Relaxed structures from a DFT study of these cases:
- a 2-atom Al cluster on Ir(111)
- a single Al adatom on Ir(111)
- a 3-atom Al cluster on Ir(111)
- a 4-atom Al cluster on Ir(111)
- a 5-atom Al cluster on Ir(111)
- a 6-atom Al cluster on Ir(111)

They can include metastable forms and reference structures, such as a clean host or a free molecule. Learned potentials proposed many of the starting structures, and made any amorphous part.

A slab (AlIr64), relaxed in r2SCAN+rVV10 with the first 32 atoms held:
65
Lattice="10.8442 0 0 5.4221 9.3913 0 0 0 25.1" pbc="T T F"
Ir 1.356 0.783 2
Ir 4.067 0.783 2
Ir 6.778 0.783 2
Ir 9.489 0.783 2
Ir 2.711 3.13 2
Ir 5.422 3.13 2
Ir 8.133 3.13 2
Ir 10.844 3.13 2
Ir 4.067 5.478 2
Ir 6.778 5.478 2
Ir 9.489 5.478 2
Ir 12.2 5.478 2
Ir 5.422 7.826 2
Ir 8.133 7.826 2
Ir 10.844 7.826 2
Ir 13.555 7.826 2
Ir 2.711 1.565 4.214
Ir 5.422 1.565 4.214
Ir 8.133 1.565 4.214
Ir 10.844 1.565 4.214
Ir 4.067 3.913 4.214
Ir 6.778 3.913 4.214
Ir 9.489 3.913 4.214
Ir 12.2 3.913 4.214
Ir 5.422 6.261 4.214
Ir 8.133 6.261 4.214
Ir 10.844 6.261 4.214
Ir 13.555 6.261 4.214
Ir 6.778 8.609 4.214
Ir 9.489 8.609 4.214
Ir 12.2 8.609 4.214
Ir 14.911 8.609 4.214
Ir 8.132 -0.001 6.392
Ir 10.843 0.001 6.389
Ir 4.06 2.35 6.393
Ir 6.783 2.351 6.392
Ir 9.491 2.359 6.395
Ir 12.196 2.358 6.395
Ir 5.421 4.695 6.392
Ir 8.144 4.692 6.395
Ir 10.843 4.695 6.417
Ir 13.543 4.691 6.395
Ir 6.778 7.042 6.389
Ir 9.496 7.035 6.395
Ir 12.189 7.035 6.395
Ir 14.908 7.042 6.389
Ir 8.131 9.39 6.391
Ir 10.843 9.385 6.393
Ir 1.361 0.773 8.564
Ir 4.068 0.783 8.564
Ir 6.778 0.784 8.564
Ir 9.483 0.774 8.564
Ir 10.845 3.04 8.615
Ir 2.732 3.119 8.567
Ir 5.423 3.13 8.564
Ir 8.115 3.12 8.568
Ir 4.078 5.479 8.564
Ir 6.767 5.478 8.564
Ir 9.411 5.524 8.615
Ir 12.278 5.523 8.614
Ir 5.423 7.826 8.561
Ir 8.128 7.836 8.564
Ir 10.845 7.85 8.567
Ir 13.561 7.836 8.564
Al 10.844 4.696 10.398

A slab (AlIr64), relaxed in RPBE with the first 32 atoms held:
65
Lattice="10.9924 0 0 5.4962 9.5197 0 0 0 25.4431" pbc="T T F"
Ir 1.375 0.794 2.027
Ir 4.122 0.794 2.027
Ir 6.871 0.794 2.027
Ir 9.619 0.794 2.027
Ir 2.748 3.173 2.027
Ir 5.496 3.173 2.027
Ir 8.244 3.173 2.027
Ir 10.992 3.173 2.027
Ir 4.122 5.553 2.027
Ir 6.871 5.553 2.027
Ir 9.619 5.553 2.027
Ir 12.367 5.553 2.027
Ir 5.496 7.933 2.027
Ir 8.244 7.933 2.027
Ir 10.992 7.933 2.027
Ir 13.74 7.933 2.027
Ir 2.748 1.586 4.272
Ir 5.496 1.586 4.272
Ir 8.244 1.586 4.272
Ir 10.992 1.586 4.272
Ir 4.122 3.966 4.272
Ir 6.871 3.966 4.272
Ir 9.619 3.966 4.272
Ir 12.367 3.966 4.272
Ir 5.496 6.347 4.272
Ir 8.244 6.347 4.272
Ir 10.992 6.347 4.272
Ir 13.74 6.347 4.272
Ir 6.871 8.727 4.272
Ir 9.619 8.727 4.272
Ir 12.367 8.727 4.272
Ir 15.115 8.727 4.272
Ir 0.001 0.002 6.473
Ir 2.748 0 6.476
Ir 8.246 0 6.475
Ir 4.118 2.383 6.476
Ir 6.875 2.383 6.476
Ir 9.621 2.392 6.48
Ir 12.364 2.392 6.48
Ir 5.497 4.761 6.475
Ir 8.256 4.756 6.48
Ir 10.993 4.76 6.501
Ir 13.73 4.757 6.48
Ir 4.122 7.139 6.473
Ir 6.872 7.14 6.473
Ir 9.628 7.132 6.48
Ir 12.358 7.132 6.48
Ir 10.993 9.514 6.476
Ir 1.379 0.783 8.678
Ir 4.122 0.793 8.677
Ir 6.869 0.793 8.677
Ir 9.612 0.783 8.678
Ir 10.992 3.08 8.729
Ir 2.768 3.161 8.681
Ir 5.495 3.172 8.677
Ir 8.223 3.161 8.68
Ir 4.133 5.553 8.678
Ir 6.858 5.553 8.677
Ir 9.537 5.599 8.729
Ir 12.447 5.599 8.73
Ir 5.496 7.933 8.674
Ir 8.238 7.943 8.678
Ir 13.746 7.943 8.678
Ir 10.992 7.956 8.681
Al 10.992 4.759 10.547

A slab (AlIr64), relaxed in PBEsol with the first 32 atoms held:
65
Lattice="10.834 0 0 5.417 9.3825 0 0 0 25.0764" pbc="T T F"
Ir 1.355 0.782 1.998
Ir 4.063 0.782 1.998
Ir 6.772 0.782 1.998
Ir 9.48 0.782 1.998
Ir 2.708 3.127 1.998
Ir 5.417 3.127 1.998
Ir 8.125 3.127 1.998
Ir 10.834 3.127 1.998
Ir 4.063 5.473 1.998
Ir 6.772 5.473 1.998
Ir 9.48 5.473 1.998
Ir 12.188 5.473 1.998
Ir 5.417 7.819 1.998
Ir 8.125 7.819 1.998
Ir 10.834 7.819 1.998
Ir 13.542 7.819 1.998
Ir 2.708 1.564 4.21
Ir 5.417 1.564 4.21
Ir 8.125 1.564 4.21
Ir 10.834 1.564 4.21
Ir 4.063 3.909 4.21
Ir 6.772 3.909 4.21
Ir 9.48 3.909 4.21
Ir 12.189 3.909 4.21
Ir 5.417 6.255 4.21
Ir 8.125 6.255 4.21
Ir 10.834 6.255 4.21
Ir 13.542 6.255 4.21
Ir 6.772 8.601 4.21
Ir 9.48 8.601 4.21
Ir 12.188 8.601 4.21
Ir 14.897 8.601 4.21
Ir 0.001 0.001 6.386
Ir 2.709 0 6.387
Ir 8.127 0 6.387
Ir 4.059 2.349 6.388
Ir 6.775 2.348 6.388
Ir 9.482 2.356 6.391
Ir 12.187 2.356 6.391
Ir 5.418 4.692 6.387
Ir 8.136 4.688 6.391
Ir 10.835 4.692 6.41
Ir 13.533 4.688 6.391
Ir 4.063 7.037 6.386
Ir 6.772 7.037 6.386
Ir 9.489 7.03 6.391
Ir 12.181 7.03 6.391
Ir 10.835 9.378 6.388
Ir 1.36 0.771 8.555
Ir 4.063 0.782 8.555
Ir 6.769 0.782 8.555
Ir 9.474 0.771 8.555
Ir 10.833 3.04 8.599
Ir 2.727 3.116 8.56
Ir 5.416 3.126 8.555
Ir 8.106 3.116 8.56
Ir 4.074 5.473 8.555
Ir 6.759 5.473 8.555
Ir 9.404 5.516 8.6
Ir 12.264 5.516 8.601
Ir 5.416 7.818 8.552
Ir 8.119 7.829 8.555
Ir 10.833 7.84 8.56
Ir 13.548 7.829 8.555
Al 10.833 4.691 10.4

A slab (Al2Ir64), relaxed in r2SCAN+rVV10 with the first 32 atoms held:
66
Lattice="10.8442 0 0 5.4221 9.3913 0 0 0 25.1" pbc="T T F"
Ir 1.356 0.783 2
Ir 4.067 0.783 2
Ir 6.778 0.783 2
Ir 9.489 0.783 2
Ir 2.711 3.13 2
Ir 5.422 3.13 2
Ir 8.133 3.13 2
Ir 10.844 3.13 2
Ir 4.067 5.478 2
Ir 6.778 5.478 2
Ir 9.489 5.478 2
Ir 12.2 5.478 2
Ir 5.422 7.826 2
Ir 8.133 7.826 2
Ir 10.844 7.826 2
Ir 13.555 7.826 2
Ir 2.711 1.565 4.214
Ir 5.422 1.565 4.214
Ir 8.133 1.565 4.214
Ir 10.844 1.565 4.214
Ir 4.067 3.913 4.214
Ir 6.778 3.913 4.214
Ir 9.489 3.913 4.214
Ir 12.2 3.913 4.214
Ir 5.422 6.261 4.214
Ir 8.133 6.261 4.214
Ir 10.844 6.261 4.214
Ir 13.555 6.261 4.214
Ir 6.778 8.609 4.214
Ir 9.489 8.609 4.214
Ir 12.2 8.609 4.214
Ir 14.911 8.609 4.214
Ir 2.711 0.006 6.414
Ir 5.42 0 6.38
Ir 8.132 0.002 6.392
Ir 1.375 2.336 6.405
Ir 4.061 2.343 6.413
Ir 6.764 2.347 6.396
Ir 9.489 2.348 6.391
Ir 2.718 4.691 6.385
Ir 5.416 4.689 6.397
Ir 8.13 4.696 6.39
Ir 10.843 4.693 6.391
Ir 4.074 7.038 6.397
Ir 12.196 7.041 6.392
Ir 6.78 7.051 6.397
Ir 9.481 7.054 6.396
Ir 5.429 9.386 6.385
Ir 1.281 0.812 8.617
Ir 4.119 0.752 8.605
Ir 6.799 0.771 8.561
Ir 9.481 0.784 8.563
Ir 8.137 3.132 8.562
Ir 10.828 3.14 8.566
Ir 2.649 3.181 8.617
Ir 5.475 3.162 8.637
Ir 4.065 5.499 8.565
Ir 6.781 5.476 8.566
Ir 9.489 5.474 8.562
Ir 12.194 5.484 8.563
Ir 5.404 7.818 8.565
Ir 8.132 7.764 8.638
Ir 10.865 7.813 8.561
Ir 13.554 7.827 8.562
Al 2.671 0 10.485
Al 4.047 2.381 10.485

A slab (Al2Ir64), relaxed in RPBE with the first 32 atoms held:
66
Lattice="10.9924 0 0 5.4962 9.5197 0 0 0 25.4431" pbc="T T F"
Ir 1.375 0.794 2.027
Ir 4.122 0.794 2.027
Ir 6.871 0.794 2.027
Ir 9.619 0.794 2.027
Ir 2.748 3.173 2.027
Ir 5.496 3.173 2.027
Ir 8.244 3.173 2.027
Ir 10.992 3.173 2.027
Ir 4.122 5.553 2.027
Ir 6.871 5.553 2.027
Ir 9.619 5.553 2.027
Ir 12.367 5.553 2.027
Ir 5.496 7.933 2.027
Ir 8.244 7.933 2.027
Ir 10.992 7.933 2.027
Ir 13.74 7.933 2.027
Ir 2.748 1.586 4.272
Ir 5.496 1.586 4.272
Ir 8.244 1.586 4.272
Ir 10.992 1.586 4.272
Ir 4.122 3.966 4.272
Ir 6.871 3.966 4.272
Ir 9.619 3.966 4.272
Ir 12.367 3.966 4.272
Ir 5.496 6.347 4.272
Ir 8.244 6.347 4.272
Ir 10.992 6.347 4.272
Ir 13.74 6.347 4.272
Ir 6.871 8.727 4.272
Ir 9.619 8.727 4.272
Ir 12.367 8.727 4.272
Ir 15.115 8.727 4.272
Ir 2.75 0.007 6.498
Ir 5.495 0.001 6.466
Ir 8.245 0.003 6.474
Ir 1.394 2.368 6.492
Ir 4.117 2.376 6.498
Ir 6.858 2.38 6.482
Ir 9.62 2.381 6.475
Ir 2.757 4.756 6.471
Ir 5.492 4.753 6.482
Ir 8.243 4.761 6.474
Ir 10.992 4.759 6.475
Ir 4.13 7.136 6.479
Ir 6.874 7.148 6.482
Ir 12.365 7.139 6.474
Ir 9.613 7.151 6.482
Ir 5.504 9.515 6.471
Ir 1.296 0.823 8.733
Ir 4.178 0.761 8.718
Ir 6.893 0.781 8.675
Ir 9.61 0.794 8.675
Ir 2.683 3.225 8.733
Ir 8.248 3.175 8.676
Ir 10.974 3.184 8.679
Ir 9.619 5.549 8.675
Ir 4.12 5.574 8.678
Ir 6.874 5.551 8.679
Ir 12.361 5.56 8.675
Ir 5.477 7.925 8.678
Ir 11.014 7.919 8.675
Ir 13.739 7.934 8.674
Ir 5.55 3.205 8.754
Ir 8.243 7.87 8.753
Al 2.709 0.003 10.632
Al 4.1 2.411 10.632

A slab (Al2Ir64), relaxed in PBEsol with the first 32 atoms held:
66
Lattice="10.834 0 0 5.417 9.3825 0 0 0 25.0764" pbc="T T F"
Ir 1.355 0.782 1.998
Ir 4.063 0.782 1.998
Ir 6.772 0.782 1.998
Ir 9.48 0.782 1.998
Ir 2.708 3.127 1.998
Ir 5.417 3.127 1.998
Ir 8.125 3.127 1.998
Ir 10.834 3.127 1.998
Ir 4.063 5.473 1.998
Ir 6.772 5.473 1.998
Ir 9.48 5.473 1.998
Ir 12.188 5.473 1.998
Ir 5.417 7.819 1.998
Ir 8.125 7.819 1.998
Ir 10.834 7.819 1.998
Ir 13.542 7.819 1.998
Ir 2.708 1.564 4.21
Ir 5.417 1.564 4.21
Ir 8.125 1.564 4.21
Ir 10.834 1.564 4.21
Ir 4.063 3.909 4.21
Ir 6.772 3.909 4.21
Ir 9.48 3.909 4.21
Ir 12.189 3.909 4.21
Ir 5.417 6.255 4.21
Ir 8.125 6.255 4.21
Ir 10.834 6.255 4.21
Ir 13.542 6.255 4.21
Ir 6.772 8.601 4.21
Ir 9.48 8.601 4.21
Ir 12.188 8.601 4.21
Ir 14.897 8.601 4.21
Ir 2.709 0.006 6.407
Ir 5.417 0.001 6.379
Ir 8.126 0.003 6.386
Ir 1.371 2.336 6.4
Ir 4.058 2.343 6.407
Ir 6.761 2.345 6.393
Ir 9.481 2.347 6.387
Ir 2.716 4.688 6.383
Ir 5.413 4.686 6.393
Ir 8.125 4.692 6.387
Ir 10.834 4.691 6.387
Ir 4.069 7.033 6.391
Ir 6.774 7.044 6.393
Ir 9.476 7.047 6.393
Ir 12.187 7.036 6.386
Ir 5.424 9.378 6.383
Ir 1.283 0.81 8.604
Ir 4.114 0.752 8.592
Ir 6.793 0.77 8.555
Ir 9.471 0.783 8.554
Ir 8.131 3.129 8.555
Ir 10.817 3.137 8.557
Ir 2.648 3.175 8.605
Ir 5.469 3.158 8.62
Ir 4.061 5.492 8.558
Ir 6.775 5.471 8.558
Ir 9.482 5.468 8.555
Ir 12.183 5.48 8.554
Ir 5.399 7.811 8.558
Ir 8.125 7.758 8.619
Ir 10.855 7.806 8.555
Ir 13.541 7.819 8.552
Al 4.046 2.381 10.487
Al 8.086 9.378 10.487

A slab (Al3Ir64), relaxed in r2SCAN+rVV10 with the first 32 atoms held:
67
Lattice="10.8442 0 0 5.4221 9.3913 0 0 0 25.1" pbc="T T F"
Ir 1.356 0.783 2
Ir 4.067 0.783 2
Ir 6.778 0.783 2
Ir 9.489 0.783 2
Ir 2.711 3.13 2
Ir 5.422 3.13 2
Ir 8.133 3.13 2
Ir 10.844 3.13 2
Ir 4.067 5.478 2
Ir 6.778 5.478 2
Ir 9.489 5.478 2
Ir 12.2 5.478 2
Ir 5.422 7.826 2
Ir 8.133 7.826 2
Ir 10.844 7.826 2
Ir 13.555 7.826 2
Ir 2.711 1.565 4.214
Ir 5.422 1.565 4.214
Ir 8.133 1.565 4.214
Ir 10.844 1.565 4.214
Ir 4.067 3.913 4.214
Ir 6.778 3.913 4.214
Ir 9.489 3.913 4.214
Ir 12.2 3.913 4.214
Ir 5.422 6.261 4.214
Ir 8.133 6.261 4.214
Ir 10.844 6.261 4.214
Ir 13.555 6.261 4.214
Ir 6.778 8.609 4.214
Ir 9.489 8.609 4.214
Ir 12.2 8.609 4.214
Ir 14.911 8.609 4.214
Ir 2.708 0.002 6.379
Ir 5.422 0.01 6.394
Ir 8.136 0.001 6.379
Ir 10.844 0.009 6.413
Ir 4.057 2.349 6.399
Ir 6.787 2.35 6.399
Ir 9.497 2.343 6.413
Ir 12.191 2.343 6.413
Ir 2.708 4.686 6.399
Ir 5.422 4.695 6.388
Ir 8.136 4.686 6.399
Ir 10.844 4.692 6.379
Ir 9.479 7.038 6.394
Ir 12.208 7.038 6.394
Ir 4.073 7.051 6.399
Ir 6.77 7.051 6.399
Ir 1.415 0.748 8.621
Ir 9.429 0.748 8.621
Ir 4.088 0.769 8.561
Ir 6.755 0.769 8.56
Ir 5.421 3.136 8.562
Ir 2.763 3.16 8.649
Ir 10.844 3.199 8.621
Ir 4.071 5.475 8.562
Ir 6.772 5.475 8.562
Ir 9.489 5.503 8.56
Ir 12.199 5.504 8.56
Ir 8.155 7.813 8.56
Ir 10.844 7.826 8.559
Ir 13.532 7.813 8.56
Ir 8.081 3.16 8.65
Ir 5.422 7.765 8.65
Al 1.386 2.365 10.518
Al 9.456 2.365 10.518
Al 5.421 9.354 10.518

A slab (Al3Ir64), relaxed in RPBE with the first 32 atoms held:
67
Lattice="10.9924 0 0 5.4962 9.5197 0 0 0 25.4431" pbc="T T F"
Ir 1.375 0.794 2.027
Ir 4.122 0.794 2.027
Ir 6.871 0.794 2.027
Ir 9.619 0.794 2.027
Ir 2.748 3.173 2.027
Ir 5.496 3.173 2.027
Ir 8.244 3.173 2.027
Ir 10.992 3.173 2.027
Ir 4.122 5.553 2.027
Ir 6.871 5.553 2.027
Ir 9.619 5.553 2.027
Ir 12.367 5.553 2.027
Ir 5.496 7.933 2.027
Ir 8.244 7.933 2.027
Ir 10.992 7.933 2.027
Ir 13.74 7.933 2.027
Ir 2.748 1.586 4.272
Ir 5.496 1.586 4.272
Ir 8.244 1.586 4.272
Ir 10.992 1.586 4.272
Ir 4.122 3.966 4.272
Ir 6.871 3.966 4.272
Ir 9.619 3.966 4.272
Ir 12.367 3.966 4.272
Ir 5.496 6.347 4.272
Ir 8.244 6.347 4.272
Ir 10.992 6.347 4.272
Ir 13.74 6.347 4.272
Ir 6.871 8.727 4.272
Ir 9.619 8.727 4.272
Ir 12.367 8.727 4.272
Ir 15.115 8.727 4.272
Ir 2.745 0.002 6.464
Ir 5.496 0.009 6.476
Ir 8.248 0.002 6.464
Ir 10.993 0.011 6.499
Ir 4.112 2.382 6.484
Ir 6.88 2.382 6.484
Ir 9.627 2.375 6.498
Ir 12.357 2.375 6.498
Ir 2.745 4.75 6.484
Ir 5.496 4.76 6.473
Ir 8.248 4.75 6.484
Ir 10.992 4.756 6.464
Ir 4.129 7.147 6.484
Ir 6.863 7.147 6.484
Ir 9.611 7.135 6.476
Ir 12.374 7.135 6.476
Ir 1.436 0.757 8.736
Ir 4.145 0.779 8.673
Ir 6.847 0.779 8.673
Ir 9.556 0.757 8.736
Ir 5.496 3.179 8.675
Ir 10.992 3.245 8.735
Ir 4.128 5.55 8.675
Ir 6.865 5.55 8.675
Ir 9.619 5.58 8.673
Ir 12.366 5.58 8.673
Ir 8.268 7.92 8.673
Ir 10.992 7.933 8.671
Ir 13.717 7.92 8.673
Ir 2.801 3.204 8.767
Ir 8.191 3.204 8.766
Ir 5.496 7.872 8.766
Al 1.404 2.397 10.666
Al 9.588 2.397 10.666
Al 5.496 9.484 10.666

A slab (Al3Ir64), relaxed in PBEsol with the first 32 atoms held:
67
Lattice="10.834 0 0 5.417 9.3825 0 0 0 25.0764" pbc="T T F"
Ir 1.355 0.782 1.998
Ir 4.063 0.782 1.998
Ir 6.772 0.782 1.998
Ir 9.48 0.782 1.998
Ir 2.708 3.127 1.998
Ir 5.417 3.127 1.998
Ir 8.125 3.127 1.998
Ir 10.834 3.127 1.998
Ir 4.063 5.473 1.998
Ir 6.772 5.473 1.998
Ir 9.48 5.473 1.998
Ir 12.188 5.473 1.998
Ir 5.417 7.819 1.998
Ir 8.125 7.819 1.998
Ir 10.834 7.819 1.998
Ir 13.542 7.819 1.998
Ir 2.708 1.564 4.21
Ir 5.417 1.564 4.21
Ir 8.125 1.564 4.21
Ir 10.834 1.564 4.21
Ir 4.063 3.909 4.21
Ir 6.772 3.909 4.21
Ir 9.48 3.909 4.21
Ir 12.189 3.909 4.21
Ir 5.417 6.255 4.21
Ir 8.125 6.255 4.21
Ir 10.834 6.255 4.21
Ir 13.542 6.255 4.21
Ir 6.772 8.601 4.21
Ir 9.48 8.601 4.21
Ir 12.188 8.601 4.21
Ir 14.897 8.601 4.21
Ir 2.707 0.001 6.377
Ir 5.417 0.007 6.388
Ir 8.127 0.001 6.377
Ir 10.834 0.008 6.407
Ir 4.055 2.347 6.395
Ir 6.779 2.347 6.395
Ir 9.487 2.341 6.407
Ir 12.181 2.341 6.407
Ir 2.706 4.684 6.395
Ir 5.417 4.691 6.386
Ir 8.129 4.684 6.395
Ir 10.834 4.689 6.377
Ir 4.068 7.043 6.395
Ir 6.766 7.043 6.395
Ir 9.473 7.033 6.388
Ir 12.195 7.033 6.388
Ir 10.834 7.819 8.549
Ir 1.411 0.749 8.607
Ir 9.423 0.749 8.607
Ir 4.085 0.769 8.554
Ir 6.749 0.769 8.553
Ir 5.417 3.133 8.554
Ir 2.76 3.157 8.627
Ir 8.075 3.157 8.627
Ir 10.834 3.192 8.607
Ir 4.068 5.47 8.554
Ir 6.767 5.47 8.554
Ir 9.48 5.498 8.553
Ir 12.188 5.498 8.553
Ir 5.417 7.76 8.627
Ir 8.148 7.806 8.554
Ir 13.52 7.806 8.553
Al 1.391 2.367 10.517
Al 9.443 2.367 10.517
Al 5.417 9.34 10.517

A slab (Al4Ir64), relaxed in r2SCAN+rVV10 with the first 32 atoms held:
68
Lattice="10.8442 0 0 5.4221 9.3913 0 0 0 25.1" pbc="T T F"
Ir 1.356 0.783 2
Ir 4.067 0.783 2
Ir 6.778 0.783 2
Ir 9.489 0.783 2
Ir 2.711 3.13 2
Ir 5.422 3.13 2
Ir 8.133 3.13 2
Ir 10.844 3.13 2
Ir 4.067 5.478 2
Ir 6.778 5.478 2
Ir 9.489 5.478 2
Ir 12.2 5.478 2
Ir 5.422 7.826 2
Ir 8.133 7.826 2
Ir 10.844 7.826 2
Ir 13.555 7.826 2
Ir 2.711 1.565 4.214
Ir 5.422 1.565 4.214
Ir 8.133 1.565 4.214
Ir 10.844 1.565 4.214
Ir 4.067 3.913 4.214
Ir 6.778 3.913 4.214
Ir 9.489 3.913 4.214
Ir 12.2 3.913 4.214
Ir 5.422 6.261 4.214
Ir 8.133 6.261 4.214
Ir 10.844 6.261 4.214
Ir 13.555 6.261 4.214
Ir 6.778 8.609 4.214
Ir 9.489 8.609 4.214
Ir 12.2 8.609 4.214
Ir 14.911 8.609 4.214
Ir 10.842 0.001 6.412
Ir 4.067 2.338 6.397
Ir 6.774 2.341 6.38
Ir 9.493 2.344 6.384
Ir 12.194 2.34 6.393
Ir 5.411 4.692 6.393
Ir 8.137 4.695 6.394
Ir 10.852 4.702 6.397
Ir 13.549 4.701 6.401
Ir 12.196 7.05 6.403
Ir 6.782 7.058 6.387
Ir 9.483 7.051 6.382
Ir 14.91 7.056 6.388
Ir 8.135 9.39 6.401
Ir 10.847 9.387 6.415
Ir 13.551 9.382 6.41
Ir 1.396 0.817 8.628
Ir 4.028 0.814 8.649
Ir 6.79 0.843 8.641
Ir 9.474 0.836 8.632
Ir 2.709 3.128 8.562
Ir 5.423 3.149 8.557
Ir 10.844 3.14 8.557
Ir 8.132 3.157 8.554
Ir 12.2 5.419 8.643
Ir 4.085 5.457 8.562
Ir 6.779 5.471 8.558
Ir 9.466 5.463 8.558
Ir 5.436 7.747 8.615
Ir 8.125 7.802 8.561
Ir 10.789 7.79 8.619
Ir 13.597 7.795 8.614
Al 5.389 0.012 10.524
Al 12.193 6.992 10.517
Al 5.475 9.362 10.495
Al 13.582 9.374 10.593

A slab (Al4Ir64), relaxed in r2SCAN+rVV10 with the first 32 atoms held:
68
Lattice="10.8442 0 0 5.4221 9.3913 0 0 0 25.1" pbc="T T F"
Ir 1.356 0.783 2
Ir 4.067 0.783 2
Ir 6.778 0.783 2
Ir 9.489 0.783 2
Ir 2.711 3.13 2
Ir 5.422 3.13 2
Ir 8.133 3.13 2
Ir 10.844 3.13 2
Ir 4.067 5.478 2
Ir 6.778 5.478 2
Ir 9.489 5.478 2
Ir 12.2 5.478 2
Ir 5.422 7.826 2
Ir 8.133 7.826 2
Ir 10.844 7.826 2
Ir 13.555 7.826 2
Ir 2.711 1.565 4.214
Ir 5.422 1.565 4.214
Ir 8.133 1.565 4.214
Ir 10.844 1.565 4.214
Ir 4.067 3.913 4.214
Ir 6.778 3.913 4.214
Ir 9.489 3.913 4.214
Ir 12.2 3.913 4.214
Ir 5.422 6.261 4.214
Ir 8.133 6.261 4.214
Ir 10.844 6.261 4.214
Ir 13.555 6.261 4.214
Ir 6.778 8.609 4.214
Ir 9.489 8.609 4.214
Ir 12.2 8.609 4.214
Ir 14.911 8.609 4.214
Ir 2.711 0 6.383
Ir 6.77 2.344 6.399
Ir 9.496 2.344 6.399
Ir 4.068 2.356 6.388
Ir 12.198 2.356 6.388
Ir 5.405 4.705 6.403
Ir 8.133 4.704 6.399
Ir 10.861 4.705 6.403
Ir 13.555 4.704 6.409
Ir 6.772 7.038 6.388
Ir 9.495 7.038 6.388
Ir 12.207 7.04 6.409
Ir 14.904 7.04 6.409
Ir 10.852 9.389 6.388
Ir 13.555 9.372 6.403
Ir 16.259 9.389 6.388
Ir 1.36 0.78 8.553
Ir 4.062 0.78 8.553
Ir 6.774 0.805 8.566
Ir 9.492 0.806 8.566
Ir 2.711 3.064 8.607
Ir 5.44 3.116 8.566
Ir 8.133 3.13 8.564
Ir 10.826 3.116 8.566
Ir 6.799 5.47 8.566
Ir 9.467 5.47 8.566
Ir 8.133 7.831 8.553
Ir 5.479 7.859 8.607
Ir 10.787 7.859 8.607
Ir 4.11 5.453 8.654
Ir 12.156 5.453 8.655
Ir 13.555 7.876 8.654
Al 2.713 4.463 10.561
Al 4.267 7.159 10.561
Al 11.999 7.161 10.561
Al 13.554 6.26 12.393

A slab (Al4Ir64), relaxed in r2SCAN+rVV10 with the first 32 atoms held:
68
Lattice="10.8442 0 0 5.4221 9.3913 0 0 0 25.1" pbc="T T F"
Ir 1.356 0.783 2
Ir 4.067 0.783 2
Ir 6.778 0.783 2
Ir 9.489 0.783 2
Ir 2.711 3.13 2
Ir 5.422 3.13 2
Ir 8.133 3.13 2
Ir 10.844 3.13 2
Ir 4.067 5.478 2
Ir 6.778 5.478 2
Ir 9.489 5.478 2
Ir 12.2 5.478 2
Ir 5.422 7.826 2
Ir 8.133 7.826 2
Ir 10.844 7.826 2
Ir 13.555 7.826 2
Ir 2.711 1.565 4.214
Ir 5.422 1.565 4.214
Ir 8.133 1.565 4.214
Ir 10.844 1.565 4.214
Ir 4.067 3.913 4.214
Ir 6.778 3.913 4.214
Ir 9.489 3.913 4.214
Ir 12.2 3.913 4.214
Ir 5.422 6.261 4.214
Ir 8.133 6.261 4.214
Ir 10.844 6.261 4.214
Ir 13.555 6.261 4.214
Ir 6.778 8.609 4.214
Ir 9.489 8.609 4.214
Ir 12.2 8.609 4.214
Ir 14.911 8.609 4.214
Ir 1.359 2.35 6.388
Ir 4.072 2.341 6.396
Ir 6.772 2.341 6.396
Ir 9.485 2.35 6.388
Ir 5.422 4.696 6.416
Ir 8.136 4.703 6.396
Ir 10.844 4.715 6.376
Ir 13.552 4.703 6.396
Ir 6.786 7.042 6.396
Ir 9.499 7.05 6.428
Ir 12.189 7.05 6.429
Ir 14.902 7.042 6.396
Ir 5.422 9.387 6.388
Ir 8.15 9.382 6.376
Ir 10.844 9.379 6.429
Ir 13.539 9.382 6.376
Ir 1.349 0.786 8.553
Ir 4.003 0.823 8.6
Ir 6.841 0.823 8.599
Ir 9.495 0.786 8.553
Ir 2.705 3.127 8.564
Ir 5.422 3.147 8.578
Ir 8.139 3.127 8.564
Ir 10.844 3.123 8.553
Ir 9.486 5.404 8.599
Ir 12.203 5.403 8.6
Ir 4.081 5.47 8.578
Ir 6.763 5.47 8.578
Ir 5.422 7.832 8.565
Ir 8.067 7.861 8.599
Ir 13.621 7.861 8.599
Ir 10.844 7.826 8.769
Al 5.422 0.379 10.545
Al 9.159 6.853 10.545
Al 12.531 6.853 10.545
Al 10.845 7.824 12.186

A slab (Al4Ir64), relaxed in RPBE with the first 32 atoms held:
68
Lattice="10.9924 0 0 5.4962 9.5197 0 0 0 25.4431" pbc="T T F"
Ir 1.375 0.794 2.027
Ir 4.122 0.794 2.027
Ir 6.871 0.794 2.027
Ir 9.619 0.794 2.027
Ir 2.748 3.173 2.027
Ir 5.496 3.173 2.027
Ir 8.244 3.173 2.027
Ir 10.992 3.173 2.027
Ir 4.122 5.553 2.027
Ir 6.871 5.553 2.027
Ir 9.619 5.553 2.027
Ir 12.367 5.553 2.027
Ir 5.496 7.933 2.027
Ir 8.244 7.933 2.027
Ir 10.992 7.933 2.027
Ir 13.74 7.933 2.027
Ir 2.748 1.586 4.272
Ir 5.496 1.586 4.272
Ir 8.244 1.586 4.272
Ir 10.992 1.586 4.272
Ir 4.122 3.966 4.272
Ir 6.871 3.966 4.272
Ir 9.619 3.966 4.272
Ir 12.367 3.966 4.272
Ir 5.496 6.347 4.272
Ir 8.244 6.347 4.272
Ir 10.992 6.347 4.272
Ir 13.74 6.347 4.272
Ir 6.871 8.727 4.272
Ir 9.619 8.727 4.272
Ir 12.367 8.727 4.272
Ir 15.115 8.727 4.272
Ir 2.75 0 6.489
Ir 10.991 0.002 6.497
Ir 1.369 2.371 6.48
Ir 4.124 2.369 6.483
Ir 6.866 2.373 6.465
Ir 9.624 2.377 6.468
Ir 5.487 4.756 6.475
Ir 8.249 4.76 6.475
Ir 11.002 4.768 6.483
Ir 13.735 4.765 6.485
Ir 9.615 7.147 6.467
Ir 12.363 7.147 6.489
Ir 6.875 7.154 6.471
Ir 15.115 7.153 6.474
Ir 10.997 9.516 6.501
Ir 13.737 9.51 6.495
Ir 1.415 0.828 8.75
Ir 9.601 0.849 8.744
Ir 2.746 3.171 8.675
Ir 5.499 3.193 8.67
Ir 8.244 3.202 8.667
Ir 10.992 3.184 8.671
Ir 4.142 5.531 8.675
Ir 6.872 5.546 8.669
Ir 9.596 5.538 8.671
Ir 5.512 7.85 8.73
Ir 8.236 7.908 8.675
Ir 10.935 7.895 8.736
Ir 13.785 7.901 8.728
Ir 4.085 0.825 8.768
Ir 6.885 0.857 8.754
Ir 12.368 5.493 8.761
Al 5.535 9.489 10.644
Al 5.472 0.014 10.675
Al 12.364 7.091 10.666
Al 13.769 9.501 10.741
